Relaxed point defects in LiNbSSe (P63mc)

Each is one defect in a periodic cell, named by the atoms that it adds and removes. Nearby atoms may have rearranged, and its site needn't be the most stable one. Unless it was free, the lattice is the bulk crystal's, which may come from another functional.

One interstitial S atom (Li18Nb18S19Se18, charge -3, atomic moments summing to 0.8 μB), loosely relaxed in r2SCAN+rVV10:
73
Lattice="10.2849 0 0 5.1425 8.907 0 0 0 13.2586" pbc="T T T"
Li 8.567 2.968 0.049
Li 10.301 5.952 0.035
Li 13.653 5.951 0.001
Li 6.86 0.025 0.073
Li 10.272 0.015 0.137
Li 6.859 5.988 0.092
Li 8.517 8.888 0.093
S 6.547 2.183 1.127
S 10.348 2.051 1.421
S 8.573 4.963 1.448
S 13.69 7.846 1.435
S 10.269 7.927 1.448
S 3.366 1.991 1.482
S 11.987 4.945 1.495
S 5.103 4.998 1.47
S 6.821 7.934 1.596
Nb 8.239 1.235 2.582
Nb 5.19 1.054 2.982
Nb 6.823 3.918 2.979
Nb 11.997 6.944 3.044
Nb 10.279 3.938 3.057
Nb 3.457 3.961 3.066
Nb 8.608 6.922 3.056
Nb 1.803 1.103 3.205
Nb 5.094 6.793 3.206
S 9.953 0.199 3.774
Se 6.974 1.927 4.696
Se 11.957 4.959 4.687
Se 10.301 7.934 4.735
Se 3.571 1.997 4.798
Se 5.203 4.809 4.827
Se 8.572 4.928 4.764
Se 7.047 7.815 4.906
Se 13.542 7.388 5.142
Se 10.678 2.371 5.179
Li 10.092 0.093 6.163
Li 8.615 2.918 6.523
Li 10.322 5.919 6.545
Li 12.063 8.895 6.522
Li 5.27 2.886 6.587
Li 6.877 5.919 6.635
Li 8.598 8.899 6.634
Li 3.447 5.749 6.812
Li 1.888 3.012 6.861
S 5.171 0.968 8.139
S 1.721 0.951 8.159
S 8.594 0.975 8.155
S 3.494 3.922 8.204
S 6.89 3.949 8.151
S 10.281 3.974 8.171
S 5.175 6.936 8.154
S 8.596 6.91 8.161
S 11.984 6.921 8.169
Nb 3.443 1.928 9.718
Nb 6.865 1.971 9.716
Nb 10.297 1.972 9.708
Nb 8.582 4.941 9.725
Nb 11.996 4.947 9.714
Nb 5.183 4.955 9.72
Nb 6.87 7.901 9.719
Nb 10.292 7.911 9.723
Nb 13.723 7.896 9.708
Se 1.723 0.979 11.423
Se 5.159 0.981 11.415
Se 8.59 0.982 11.41
Se 3.436 3.963 11.391
Se 6.878 3.966 11.412
Se 10.303 3.959 11.417
Se 5.163 6.933 11.421
Se 8.586 6.928 11.438
Se 12.01 6.926 11.419
Li 11.97 3.024 13.245
Li 4.852 3.099 13.203

Li in place of one Nb atom (Li19Nb17S18Se18, charge -1, atomic moments summing to 0.8 μB), loosely relaxed in r2SCAN+rVV10:
72
Lattice="10.2849 0 0 5.1425 8.907 0 0 0 13.2586" pbc="T T T"
Li 6.872 0.005 0.017
Li 5.105 2.945 0.018
Li 10.287 5.95 0.013
Li 3.441 5.955 0.014
Li 3.375 0.048 0.103
Li 0.082 0.053 0.118
Li 1.723 2.91 0.099
S 3.478 2.014 1.512
S 6.859 2.002 1.493
S 10.228 2.034 1.503
S 5.159 4.941 1.492
S 8.555 4.939 1.477
S 12.003 4.953 1.521
S 6.872 7.837 1.497
S 10.283 7.929 1.525
S 13.737 7.932 1.526
Li 1.686 0.967 3.008
Nb 5.198 1.035 3.073
Nb 8.528 1.041 3.074
Nb 3.483 4 3.072
Nb 6.866 3.969 3.078
Nb 10.232 4.008 3.075
Nb 5.161 6.868 3.075
Nb 8.578 6.854 3.074
Nb 12.009 6.94 3.072
Se 3.428 1.982 4.751
Se 6.852 1.992 4.799
Se 10.259 2.01 4.776
Se 5.148 4.937 4.8
Se 8.559 4.941 4.815
Se 12 4.951 4.765
Se 6.868 7.871 4.781
Se 10.281 7.923 4.762
Se 13.727 7.926 4.761
Li 0.058 0.037 6.53
Li 3.373 0.031 6.546
Li 1.718 2.907 6.549
Li 6.859 0.004 6.633
Li 5.061 2.923 6.569
Li 8.636 2.924 6.594
Li 3.433 5.941 6.636
Li 10.278 5.937 6.643
Li 6.848 6.017 6.599
S 1.714 0.991 8.149
S 5.139 0.988 8.137
S 8.578 0.987 8.139
S 3.423 3.959 8.137
S 6.858 3.962 8.121
S 10.295 3.961 8.139
S 5.141 6.938 8.139
S 8.576 6.938 8.14
S 12.001 6.931 8.135
Nb 3.425 1.978 9.702
Nb 6.852 1.98 9.693
Nb 10.28 1.979 9.703
Nb 5.14 4.944 9.693
Nb 8.566 4.946 9.694
Nb 11.996 4.946 9.7
Nb 6.853 7.913 9.703
Nb 10.281 7.916 9.701
Nb 13.709 7.916 9.701
Se 1.719 0.995 11.405
Se 5.15 0.994 11.403
Se 8.574 0.995 11.403
Se 3.433 3.967 11.402
Se 6.863 3.964 11.401
Se 10.294 3.97 11.402
Se 5.145 6.932 11.402
Se 8.582 6.933 11.402
Se 12.005 6.934 11.409
Li 6.852 5.98 13.246
Li 8.607 2.943 13.252

Li in place of one Nb atom (Li19Nb17S18Se18, charge +1, atomic moments summing to 0.8 μB), loosely relaxed in r2SCAN+rVV10:
72
Lattice="10.2849 0 0 5.1425 8.907 0 0 0 13.2586" pbc="T T T"
Li 1.719 2.918 0.049
Li 3.383 0.038 0.053
Li 0.087 0.055 0.059
S 3.479 2.014 1.518
S 6.848 2.004 1.501
S 10.209 2.047 1.512
S 5.162 4.932 1.5
S 8.548 4.943 1.472
S 12 4.939 1.542
S 6.871 7.819 1.509
S 10.29 7.921 1.531
S 13.767 7.948 1.558
Li 1.695 0.979 2.973
Nb 5.193 1.027 3.068
Nb 8.513 1.084 3.075
Nb 3.504 3.982 3.074
Nb 6.867 3.967 3.08
Nb 10.189 4.028 3.079
Nb 5.195 6.832 3.081
Nb 8.6 6.844 3.071
Nb 12.028 6.938 3.07
Se 3.407 1.973 4.724
Se 11.998 4.937 4.748
Se 13.753 7.943 4.741
Se 6.834 1.994 4.797
Se 10.239 2.022 4.761
Se 5.149 4.924 4.802
Se 8.55 4.946 4.826
Se 6.865 7.863 4.764
Se 10.285 7.922 4.752
Li 0.051 0.036 6.582
Li 3.382 0.022 6.59
Li 1.716 2.919 6.594
Li 5.051 2.916 6.613
Li 8.621 2.93 6.635
Li 6.846 6.016 6.638
Li 6.863 0.004 6.661
Li 10.283 5.937 6.672
Li 13.712 5.943 6.664
S 5.139 0.987 8.142
S 8.582 0.988 8.142
S 3.426 3.962 8.144
S 6.854 3.967 8.127
S 10.294 3.961 8.144
S 5.142 6.938 8.144
S 8.578 6.938 8.147
S 12.003 6.931 8.143
S 1.717 0.992 8.155
Nb 3.426 1.979 9.705
Nb 6.854 1.983 9.691
Nb 10.281 1.982 9.704
Nb 5.14 4.949 9.698
Nb 8.565 4.945 9.696
Nb 11.997 4.946 9.702
Nb 6.855 7.912 9.707
Nb 10.282 7.918 9.704
Nb 13.711 7.918 9.702
Se 1.722 0.996 11.405
Se 5.155 0.996 11.402
Se 8.574 0.997 11.401
Se 3.431 3.971 11.405
Se 6.862 3.964 11.401
Se 10.294 3.97 11.402
Se 5.142 6.938 11.406
Se 8.583 6.935 11.404
Se 12.008 6.937 11.408
Li 5.087 2.937 13.23
Li 8.602 2.944 13.211
Li 10.295 5.945 13.227
Li 6.847 5.977 13.205
Li 13.721 5.956 13.244
Li 12.024 8.906 13.243

Li in place of one Se atom (Li19Nb18S18Se17, charge +1), relaxed in r2SCAN+rVV10:
72
Lattice="10.2849 0 0 5.1425 8.907 0 0 0 13.2586" pbc="T T T"
S 10.29 1.982 1.412
S 3.437 1.968 1.505
S 6.852 1.961 1.507
S 5.152 4.955 1.512
S 8.587 4.968 1.496
S 11.996 4.963 1.5
S 6.883 7.923 1.499
S 13.694 7.923 1.506
S 10.286 7.917 1.553
Nb 1.651 1.024 2.997
Nb 8.654 1.036 3.003
Nb 10.286 3.895 2.991
Nb 5.145 0.992 3.099
Nb 3.418 3.954 3.061
Nb 6.883 3.953 3.056
Nb 8.572 6.927 3.1
Nb 12.003 6.928 3.099
Nb 5.15 6.955 3.057
Se 3.335 1.984 4.776
Se 6.942 1.987 4.774
Se 5.145 4.948 4.753
Se 8.61 4.857 4.769
Se 11.956 4.859 4.775
Se 10.279 7.91 4.803
Se 6.803 7.989 4.768
Se 13.763 7.982 4.772
Li 10.288 2.018 5.358
Li 5.138 2.951 6.567
Li 6.858 5.942 6.575
Li 13.7 5.942 6.567
Li 10.28 5.957 6.619
Li 8.593 8.891 6.62
Li 11.98 8.887 6.619
Li 1.982 3.107 6.792
Li 8.3 3.102 6.797
Li 5.128 8.621 6.793
S 1.687 1.008 8.073
S 5.145 1.002 8.113
S 8.601 1.009 8.077
S 10.286 3.925 8.072
S 8.562 6.923 8.111
S 12.01 6.924 8.112
S 3.499 4.001 8.177
S 6.787 4 8.178
S 5.142 6.853 8.176
Nb 3.421 1.975 9.672
Nb 6.857 1.975 9.675
Nb 10.283 1.977 9.68
Nb 8.569 4.941 9.674
Nb 11.992 4.942 9.672
Nb 6.851 7.918 9.675
Nb 10.281 7.913 9.66
Nb 13.71 7.919 9.675
Nb 5.138 4.947 9.762
Se 1.722 0.992 11.373
Se 5.147 0.988 11.37
Se 8.575 0.994 11.374
Se 3.405 3.947 11.41
Se 6.887 3.948 11.412
Se 10.289 3.967 11.372
Se 8.58 6.934 11.369
Se 11.999 6.934 11.37
Se 5.147 6.962 11.413
Li 3.456 0 13.237
Li 1.727 2.978 13.243
Li 5.15 2.981 13.244
Li 8.567 2.978 13.243
Li 3.442 5.942 13.239
Li 6.862 5.945 13.23
Li 10.297 5.964 13.236
Li 5.147 8.903 13.244
Li 11.989 8.903 13.236

Li in place of one Se atom (Li19Nb18S18Se17, charge -1, atomic moments summing to 1.6 μB), loosely relaxed in r2SCAN+rVV10:
72
Lattice="10.2849 0 0 5.1425 8.907 0 0 0 13.2586" pbc="T T T"
Li 5.18 2.993 0.009
Li 3.446 5.936 0.035
Li 6.883 5.915 0.023
Li 3.436 0.02 0.056
Li 6.854 0.022 0.054
Li 10.29 0.023 0.073
Li 8.584 2.979 0.062
Li 11.988 2.973 0.068
Li 10.287 5.96 0.054
S 3.481 2.02 1.463
S 6.846 1.992 1.501
S 10.28 1.992 1.475
S 5.152 4.958 1.51
S 8.58 4.964 1.515
S 12 4.97 1.512
S 6.865 7.873 1.46
S 10.287 7.927 1.54
S 13.697 7.911 1.495
Nb 1.735 0.989 2.947
Nb 8.608 1.013 3.041
Nb 5.141 1.009 3.087
Nb 10.295 3.926 3.059
Nb 3.425 3.978 3.065
Nb 6.874 3.968 3.072
Nb 8.567 6.947 3.086
Nb 12.005 6.944 3.098
Nb 5.138 6.955 3.057
Se 3.33 1.993 4.778
Se 6.903 1.983 4.79
Se 8.594 4.917 4.784
Se 11.97 4.904 4.8
Se 5.143 4.958 4.767
Se 10.269 7.927 4.798
Se 6.797 8.005 4.773
Se 13.749 7.975 4.802
Li 10.573 1.721 5.068
Li 5.143 2.939 6.51
Li 6.874 5.94 6.531
Li 13.69 5.945 6.531
Li 3.431 0.002 6.583
Li 6.823 0.003 6.58
Li 8.425 3.057 6.577
Li 10.267 5.957 6.585
Li 1.87 3.199 6.704
Li 5.017 8.631 6.777
S 1.674 1.011 8.077
S 5.137 0.998 8.12
S 8.581 1.006 8.103
S 10.275 3.942 8.102
S 8.556 6.928 8.118
S 12.001 6.926 8.116
S 3.475 3.979 8.16
S 6.833 3.965 8.15
S 5.143 6.853 8.168
Nb 3.41 1.97 9.678
Nb 6.853 1.968 9.684
Nb 10.276 1.979 9.689
Nb 5.144 4.928 9.734
Nb 8.566 4.943 9.683
Nb 11.99 4.945 9.681
Nb 6.841 7.919 9.68
Nb 10.274 7.911 9.672
Nb 13.704 7.912 9.683
Se 1.711 0.992 11.385
Se 5.137 0.986 11.381
Se 8.571 0.987 11.389
Se 6.881 3.947 11.409
Se 3.408 3.95 11.404
Se 10.286 3.969 11.387
Se 5.143 6.942 11.404
Se 8.572 6.938 11.379
Se 11.994 6.933 11.382

Li in place of one Se atom (Li19Nb18S18Se17, charge -3), relaxed in r2SCAN+rVV10:
72
Lattice="10.2849 0 0 5.1425 8.907 0 0 0 13.2586" pbc="T T T"
Li 5.191 2.99 0.022
Li 6.876 5.897 0.025
Li 3.397 0.039 0.124
Li 6.853 0.018 0.085
Li 10.283 0.047 0.118
Li 8.59 2.966 0.109
Li 11.962 2.966 0.117
Li 3.446 5.946 0.063
Li 10.28 5.953 0.096
S 3.481 2.037 1.445
S 6.847 1.977 1.528
S 10.259 1.996 1.514
S 5.156 4.952 1.51
S 8.565 4.963 1.523
S 12.005 4.978 1.502
S 6.845 7.847 1.45
S 10.273 7.931 1.54
S 13.684 7.919 1.503
Nb 1.745 0.979 2.914
Nb 5.114 1.009 3.095
Nb 8.621 0.983 3.1
Nb 3.422 3.977 3.057
Nb 6.883 3.951 3.082
Nb 10.309 3.959 3.069
Nb 8.549 6.946 3.092
Nb 11.993 6.942 3.103
Nb 5.114 6.956 3.055
Se 3.287 2 4.79
Se 6.884 1.958 4.815
Se 8.594 4.926 4.796
Se 11.961 4.91 4.821
Se 5.139 4.954 4.77
Se 10.248 7.927 4.812
Se 6.773 8.01 4.764
Se 13.719 7.957 4.842
Li 10.669 1.793 4.986
Li 5.144 2.918 6.487
Li 8.502 2.988 6.503
Li 6.88 5.948 6.515
Li 13.681 5.961 6.518
Li 3.409 0.007 6.581
Li 10.266 5.949 6.594
Li 11.967 8.902 6.595
Li 1.862 3.181 6.719
Li 5.033 8.69 6.725
S 1.672 1.015 8.093
S 5.135 0.994 8.127
S 8.578 0.999 8.116
S 10.274 3.928 8.104
S 6.852 3.951 8.144
S 8.554 6.923 8.129
S 11.998 6.919 8.128
S 3.476 3.974 8.169
S 5.143 6.87 8.164
Nb 3.409 1.963 9.696
Nb 6.85 1.963 9.702
Nb 10.281 1.979 9.708
Nb 5.158 4.932 9.731
Nb 8.58 4.925 9.699
Nb 11.979 4.936 9.695
Nb 6.836 7.935 9.697
Nb 10.275 7.915 9.687
Nb 13.707 7.908 9.697
Se 1.712 0.997 11.42
Se 5.135 0.982 11.407
Se 8.569 0.982 11.416
Se 6.878 3.944 11.423
Se 3.42 3.954 11.413
Se 10.29 3.962 11.419
Se 5.144 6.937 11.419
Se 8.567 6.935 11.397
Se 11.992 6.93 11.401

Li in place of one Se atom (Li19Nb18S18Se17, charge -2, atomic moments summing to 1 μB), relaxed in r2SCAN+rVV10:
72
Lattice="10.2849 0 0 5.1425 8.907 0 0 0 13.2586" pbc="T T T"
Li 5.185 2.995 0.011
Li 6.866 5.894 0.015
Li 3.402 0.029 0.117
Li 6.855 0.019 0.073
Li 10.287 0.034 0.099
Li 8.591 2.968 0.089
Li 11.978 2.969 0.101
Li 10.278 5.953 0.083
Li 13.717 5.952 0.063
S 3.496 2.032 1.448
S 6.849 7.834 1.449
S 6.842 1.99 1.518
S 10.272 1.991 1.489
S 5.137 4.953 1.515
S 8.56 4.959 1.518
S 11.994 4.97 1.511
S 10.286 7.925 1.545
S 13.693 7.928 1.513
Nb 1.757 0.962 2.893
Nb 5.124 1.008 3.095
Nb 8.609 1.033 3.079
Nb 10.275 3.937 3.065
Nb 3.414 3.966 3.067
Nb 6.857 3.964 3.085
Nb 8.555 6.939 3.087
Nb 11.997 6.94 3.11
Nb 5.135 6.951 3.063
Se 3.291 1.985 4.78
Se 6.875 1.981 4.808
Se 8.575 4.924 4.795
Se 11.951 4.899 4.82
Se 5.122 4.958 4.778
Se 10.256 7.922 4.81
Se 6.791 8.013 4.759
Se 13.732 7.978 4.826
Li 10.71 1.76 4.991
Li 5.138 2.928 6.508
Li 8.516 2.985 6.512
Li 6.872 5.943 6.531
Li 13.676 5.964 6.526
Li 3.415 0.006 6.595
Li 6.83 0.002 6.597
Li 10.263 5.945 6.6
Li 1.857 3.176 6.74
Li 5.034 8.688 6.747
S 1.674 1.011 8.106
S 5.136 0.996 8.134
S 8.577 1.003 8.129
S 10.271 3.936 8.123
S 6.851 3.954 8.149
S 8.555 6.926 8.133
S 11.999 6.923 8.131
S 3.476 3.977 8.169
S 5.144 6.872 8.168
Nb 3.407 1.968 9.698
Nb 6.851 1.969 9.703
Nb 10.278 1.979 9.713
Nb 5.154 4.934 9.732
Nb 8.569 4.935 9.702
Nb 11.985 4.938 9.696
Nb 6.84 7.928 9.7
Nb 10.274 7.911 9.688
Nb 13.706 7.91 9.699
Se 1.713 0.994 11.415
Se 5.136 0.982 11.399
Se 8.567 0.983 11.412
Se 6.877 3.947 11.422
Se 3.419 3.955 11.41
Se 10.289 3.967 11.413
Se 5.142 6.938 11.415
Se 8.57 6.935 11.396
Se 11.995 6.928 11.397

Li in place of one S atom (Li19Nb18S17Se18, charge +1), loosely relaxed in r2SCAN+rVV10:
72
Lattice="10.2849 0 0 5.1425 8.907 0 0 0 13.2586" pbc="T T T"
Li 5.156 2.946 0.045
Li 8.101 3.218 0.045
Li 10.277 5.954 0.016
Li 13.69 5.961 0.047
Li 5.127 8.369 0.043
Li 8.58 8.906 0.016
Li 11.987 8.903 0.019
Li 2.227 3.265 0.077
Li 6.892 5.957 0.055
S 3.406 1.955 1.54
S 6.872 1.959 1.541
S 5.141 4.95 1.523
S 8.6 4.931 1.538
S 11.965 4.942 1.539
S 10.279 7.914 1.529
S 13.703 7.946 1.539
S 6.857 7.952 1.538
Nb 1.672 1.011 3.094
Nb 5.143 0.985 3.093
Nb 8.623 1.023 3.086
Nb 10.281 3.917 3.095
Nb 3.416 3.956 3.086
Nb 6.875 3.957 3.084
Nb 8.578 6.933 3.09
Nb 11.993 6.935 3.092
Nb 5.146 6.951 3.083
Se 3.404 1.969 4.79
Se 6.868 1.967 4.786
Se 10.279 1.975 4.782
Se 5.141 4.949 4.775
Se 8.58 4.939 4.79
Se 11.978 4.934 4.791
Se 6.854 7.93 4.789
Se 10.276 7.912 4.798
Se 13.706 7.934 4.785
Li 10.278 0.009 6.636
Li 5.135 2.963 6.63
Li 8.575 2.957 6.635
Li 11.981 2.958 6.637
Li 6.856 5.936 6.638
Li 13.704 5.936 6.631
Li 10.281 5.938 6.655
Li 8.57 8.904 6.656
Li 11.991 8.903 6.652
S 1.707 0.992 8.179
S 5.143 0.99 8.171
S 8.576 0.994 8.181
S 3.413 3.951 8.151
S 6.868 3.95 8.153
S 10.282 3.953 8.178
S 5.14 6.944 8.153
S 8.569 6.928 8.172
S 11.999 6.931 8.171
Nb 3.419 1.974 9.725
Nb 6.855 1.975 9.729
Nb 10.279 1.976 9.737
Nb 5.136 4.943 9.686
Nb 8.568 4.941 9.726
Nb 11.99 4.942 9.724
Nb 6.849 7.917 9.726
Nb 10.279 7.913 9.731
Nb 13.709 7.918 9.729
Se 5.146 0.998 11.431
Se 3.462 3.98 11.39
Se 6.827 3.982 11.394
Se 5.146 6.892 11.394
Se 8.571 6.929 11.433
Se 12.006 6.93 11.431
Se 1.716 0.996 11.471
Se 8.583 0.999 11.478
Se 10.29 3.961 11.471
Li 10.322 2.004 13.127

Li in place of one S atom (Li19Nb18S17Se18, charge -1, atomic moments summing to 1.5 μB), relaxed in r2SCAN+rVV10:
72
Lattice="10.2849 0 0 5.1425 8.907 0 0 0 13.2586" pbc="T T T"
Li 6.845 0.005 0.049
Li 3.44 0.007 0.051
Li 5.145 2.945 0.104
Li 10.286 5.946 0.051
Li 6.892 5.961 0.1
Li 13.682 5.96 0.103
Li 10.316 1.955 1
S 3.395 1.976 1.507
S 6.878 1.972 1.505
S 8.589 4.938 1.518
S 11.978 4.938 1.514
S 5.143 4.954 1.515
S 6.85 7.948 1.514
S 10.28 7.918 1.514
S 13.712 7.945 1.509
Nb 1.721 0.989 3.09
Nb 5.143 1.002 3.078
Nb 8.574 0.999 3.081
Nb 3.424 3.962 3.078
Nb 6.872 3.957 3.078
Nb 10.286 3.967 3.083
Nb 8.57 6.936 3.083
Nb 12.005 6.933 3.081
Nb 5.144 6.952 3.08
Se 10.28 1.979 4.749
Se 3.434 1.987 4.804
Se 6.842 1.983 4.802
Se 5.142 4.951 4.768
Se 8.56 4.953 4.799
Se 12.004 4.952 4.801
Se 6.854 7.905 4.803
Se 10.28 7.918 4.781
Se 13.708 7.91 4.803
Li 3.426 0 6.593
Li 6.85 0.001 6.592
Li 10.281 0.026 6.568
Li 8.592 2.949 6.566
Li 11.967 2.948 6.569
Li 5.138 2.963 6.593
Li 6.858 5.934 6.593
Li 10.279 5.936 6.595
Li 13.71 5.935 6.594
S 3.409 3.949 8.138
S 6.871 3.947 8.139
S 5.142 6.942 8.138
S 1.712 0.988 8.154
S 5.142 0.984 8.156
S 8.573 0.989 8.155
S 10.283 3.955 8.155
S 8.573 6.926 8.156
S 11.995 6.929 8.156
Nb 3.418 1.967 9.714
Nb 6.858 1.966 9.714
Nb 10.282 1.974 9.715
Nb 5.137 4.94 9.669
Nb 8.571 4.937 9.714
Nb 11.984 4.941 9.714
Nb 6.854 7.919 9.713
Nb 10.279 7.91 9.719
Nb 13.706 7.919 9.714
Se 5.145 0.996 11.419
Se 3.461 3.976 11.377
Se 6.83 3.975 11.38
Se 5.146 6.89 11.376
Se 8.569 6.927 11.42
Se 12.006 6.928 11.42
Se 1.695 1.002 11.451
Se 8.597 1.003 11.45
Se 10.289 3.937 11.454
Li 2.071 3.213 13.249
Li 8.229 3.186 13.249
Li 5.127 8.47 13.237

Li in place of one S atom (Li19Nb18S17Se18, charge -3), relaxed in r2SCAN+rVV10:
72
Lattice="10.2849 0 0 5.1425 8.907 0 0 0 13.2586" pbc="T T T"
Li 3.427 0.001 0.061
Li 6.864 0 0.055
Li 5.149 2.96 0.087
Li 10.288 5.927 0.073
Li 6.903 5.952 0.116
Li 13.696 5.962 0.11
Li 5.132 8.657 0.063
Li 10.309 2.123 1.137
S 3.428 1.974 1.492
S 6.848 1.962 1.481
S 8.605 4.893 1.514
S 11.983 4.906 1.499
S 5.148 4.951 1.517
S 6.869 7.932 1.498
S 10.285 7.903 1.503
S 13.695 7.933 1.493
Nb 1.753 1.002 3.04
Nb 8.55 1.01 3.023
Nb 5.146 0.994 3.076
Nb 6.875 3.927 3.082
Nb 3.426 3.956 3.089
Nb 10.317 3.99 3.113
Nb 8.572 6.917 3.069
Nb 12.005 6.914 3.077
Nb 5.142 6.967 3.067
Se 10.283 1.957 4.703
Se 3.435 1.977 4.811
Se 6.845 1.966 4.808
Se 5.147 4.958 4.763
Se 8.551 4.952 4.812
Se 12.025 4.956 4.83
Se 6.857 7.912 4.782
Se 10.277 7.902 4.779
Se 13.704 7.919 4.786
Li 10.278 0.034 6.53
Li 8.604 2.94 6.526
Li 11.961 2.939 6.53
Li 5.14 2.964 6.57
Li 3.435 5.946 6.571
Li 6.856 5.945 6.564
Li 10.276 5.929 6.571
Li 8.563 8.897 6.568
Li 12 8.897 6.569
S 1.706 0.988 8.122
S 5.14 0.981 8.128
S 8.57 0.989 8.13
S 6.862 3.949 8.121
S 10.285 3.946 8.123
S 3.418 3.952 8.127
S 5.141 6.943 8.118
S 8.568 6.92 8.138
S 11.99 6.924 8.128
Nb 3.408 1.953 9.693
Nb 6.85 1.967 9.693
Nb 10.287 1.976 9.7
Nb 8.576 4.92 9.696
Nb 11.976 4.939 9.695
Nb 5.141 4.958 9.664
Nb 6.848 7.937 9.692
Nb 10.28 7.911 9.699
Nb 13.702 7.92 9.69
Se 5.142 0.991 11.405
Se 8.587 0.998 11.443
Se 10.293 3.932 11.444
Se 3.456 3.975 11.365
Se 6.828 3.974 11.374
Se 5.145 6.926 11.389
Se 8.569 6.923 11.403
Se 12.002 6.927 11.403
Se 1.698 1.005 11.453
Li 8.234 3.093 13.247
Li 2.08 3.128 13.257

Li in place of one S atom (Li19Nb18S17Se18, charge -2, atomic moments summing to 0.7 μB), loosely relaxed in r2SCAN+rVV10:
72
Lattice="10.2849 0 0 5.1425 8.907 0 0 0 13.2586" pbc="T T T"
Li 2.086 3.132 0.002
Li 5.128 8.613 0.032
Li 3.431 0.007 0.058
Li 6.86 0.003 0.053
Li 5.15 2.961 0.089
Li 10.291 5.933 0.069
Li 6.9 5.962 0.11
Li 13.699 5.966 0.111
Li 10.294 2.08 1.108
S 3.431 1.978 1.497
S 6.847 1.964 1.487
S 8.595 4.908 1.504
S 11.993 4.915 1.497
S 5.154 4.957 1.513
S 6.868 7.946 1.5
S 10.284 7.907 1.504
S 13.697 7.945 1.495
Nb 1.757 1.013 3.059
Nb 5.147 0.994 3.08
Nb 8.537 1.012 3.053
Nb 6.874 3.923 3.076
Nb 3.444 3.954 3.078
Nb 10.309 3.97 3.079
Nb 8.575 6.919 3.072
Nb 12.009 6.918 3.074
Nb 5.143 6.972 3.065
Se 10.282 1.961 4.714
Se 3.439 1.98 4.806
Se 6.838 1.968 4.809
Se 8.559 4.944 4.803
Se 12.02 4.945 4.81
Se 5.153 4.961 4.758
Se 6.858 7.911 4.783
Se 10.277 7.898 4.777
Se 13.704 7.913 4.788
Li 10.279 0.03 6.536
Li 8.602 2.943 6.534
Li 11.96 2.94 6.539
Li 5.141 2.971 6.572
Li 3.433 5.943 6.569
Li 6.86 5.946 6.562
Li 10.28 5.926 6.572
Li 8.566 8.898 6.571
Li 11.998 8.895 6.574
S 1.709 0.986 8.137
S 5.141 0.984 8.135
S 8.571 0.989 8.137
S 10.282 3.949 8.139
S 3.412 3.951 8.127
S 6.866 3.954 8.126
S 5.141 6.942 8.126
S 8.571 6.924 8.142
S 11.993 6.924 8.136
Nb 3.416 1.966 9.695
Nb 6.853 1.97 9.695
Nb 10.28 1.97 9.704
Nb 5.134 4.947 9.665
Nb 8.572 4.935 9.7
Nb 11.983 4.94 9.698
Nb 6.85 7.919 9.7
Nb 10.281 7.911 9.702
Nb 13.702 7.917 9.696
Se 1.702 1.001 11.433
Se 5.143 0.994 11.402
Se 8.584 0.999 11.431
Se 10.288 3.933 11.44
Se 3.453 3.974 11.37
Se 6.83 3.976 11.373
Se 5.142 6.912 11.379
Se 8.572 6.926 11.405
Se 12.003 6.927 11.406
Li 8.216 3.1 13.246

Nb in place of one Li atom (Li17Nb19S18Se18, charge +2, atomic moments summing to 1.7 μB), loosely relaxed in r2SCAN+rVV10:
72
Lattice="10.2849 0 0 5.1425 8.907 0 0 0 13.2586" pbc="T T T"
Nb 15.309 8.826 0.089
S 3.428 1.987 1.505
S 6.857 1.982 1.492
S 10.32 2.032 1.486
S 5.139 4.96 1.492
S 8.578 4.959 1.516
S 11.98 4.95 1.523
S 6.918 7.937 1.493
S 10.27 7.911 1.525
S 13.626 7.882 1.563
Nb 8.597 1.005 3.043
Nb 5.159 6.964 3.036
Nb 1.733 1.012 3.081
Nb 5.145 1.006 3.063
Nb 3.433 3.967 3.061
Nb 6.859 3.97 3.051
Nb 10.284 3.984 3.087
Nb 8.584 6.927 3.086
Nb 11.963 6.918 3.086
Se 6.865 1.981 4.74
Se 5.142 4.968 4.736
Se 3.432 1.989 4.768
Se 10.279 1.974 4.765
Se 8.555 4.946 4.775
Se 12 4.939 4.782
Se 6.843 7.925 4.764
Se 10.271 7.933 4.783
Se 13.713 7.924 4.752
Li 6.853 0.008 6.649
Li 5.135 2.977 6.626
Li 8.564 2.972 6.649
Li 6.849 5.939 6.649
Li 10.276 5.942 6.644
Li 13.71 5.942 6.649
Li 3.421 0.005 6.661
Li 10.273 0.001 6.665
Li 11.99 2.971 6.661
S 10.281 3.97 8.146
S 8.57 6.932 8.147
S 11.988 6.93 8.139
S 1.716 0.999 8.154
S 5.141 1.008 8.156
S 8.562 1.006 8.151
S 3.435 3.962 8.155
S 6.847 3.961 8.155
S 5.145 6.926 8.15
Nb 3.42 1.983 9.712
Nb 6.842 1.99 9.71
Nb 10.279 1.99 9.699
Nb 5.137 4.94 9.709
Nb 8.561 4.949 9.709
Nb 11.992 4.95 9.706
Nb 6.856 7.919 9.699
Nb 10.276 7.921 9.705
Nb 13.696 7.914 9.684
Se 1.694 0.99 11.433
Se 5.141 1.003 11.41
Se 8.584 0.985 11.415
Se 3.43 3.966 11.411
Se 6.861 3.971 11.419
Se 10.288 3.97 11.411
Se 8.573 6.94 11.41
Se 12.004 6.941 11.407
Se 5.135 6.95 11.41
Li 3.498 0.039 13.206
Li 6.752 0.025 13.204
Li 1.774 3.021 13.208
Li 5.149 2.982 13.241
Li 8.531 3.027 13.225
Li 3.391 5.851 13.205
Li 6.881 5.888 13.226
Li 10.285 5.947 13.228
